Computed properties of Nb10Se3O (Amm2)

Nb10Se3O was built from Nb5S2 (I4/mmm; itself a constructed crystal) by replacing S by O, then replacing 75% of the O by Se in an ordered pattern.

The DFT code relaxed the cell in r2SCAN+D3(BJ), with the DFT code's soft PAW datasets, plane waves to 500 eV, Gaussian smearing of 0.1 eV. A copy was also relaxed with the hybrid HSE06+D3(BJ) and rVV10.

Computing times, on virtual CPUs of a shared AMD EPYC server
Method | k-points | One run
r2SCAN+D3(BJ) | 7×7×7 | 2.9 min on 2 CPUs
rVV10 | 7×7×7 | 3.5 min on 1 CPU
r2SCAN+rVV10 | 7×7×7 | 2.3 min on 2 CPUs
HSE06+D3(BJ) | 7×7×7 | 2.1 min on 16 CPUs
One run is the wall time to compute the 14-atom cell from scratch, at fixed geometry with those k-points, plus any analysis of its bands, orbitals and charges, which differs between methods.

An atom moved by 1.0 Å as the cell relaxed, so its bonds may not be those that it was built with. HSE06+D3(BJ): In tests on layered crystals, this functional made a layer's own lattice about 1% too small, and put the layers about 3% too close. HSE06+D3(BJ) tends to make a metal's bands too wide and its moments too large, so a GGA is often nearer to measurement. The density of states is a broadened average over interpolated bands, and can be 20% or more from the value at the Fermi level itself.

The crystal is orthorhombic (Amm2). Its primitive cell in fractional coordinates:
a, b, c = 4.648, 4.644, 11.85 Å; α, β, γ = 78.7°, 90°, 90°
Se 0 0.6928 0.6143
Se 0.5 0.1929 0.6143
Se 0.5 0.8002 0.3997
O 0 0.3381 0.3238
Nb 0 0.9984 0.0031
Nb 0.5 0.4983 0.0033
Nb 0 0.8531 0.2937
Nb 0.5 0.3532 0.2937
Nb 0.5 0.6402 0.7196
Nb 0 0.1406 0.7188
Nb 0 0.5671 0.8657
Nb 0.5 0.0682 0.8636
Nb 0.5 0.9266 0.1468
Nb 0 0.4302 0.1395

Formation energy (eV/atom): r2SCAN+D3(BJ) gives −0.616, HSE06+D3(BJ) gives −0.623, rVV10 gives −0.521
Volume per atom (Å³): r2SCAN+D3(BJ) gives 17.92, HSE06+D3(BJ) gives 16.31, rVV10 gives 18.93
Density of states within 0.4 eV of E_F (states/eV per atom): r2SCAN+D3(BJ) gives 0.67, HSE06+D3(BJ) gives 0.51, rVV10 gives 0.76

It has no band gap in r2SCAN+D3(BJ), and the states at the Fermi level are mainly Nb d. It has none in HSE06+D3(BJ) either.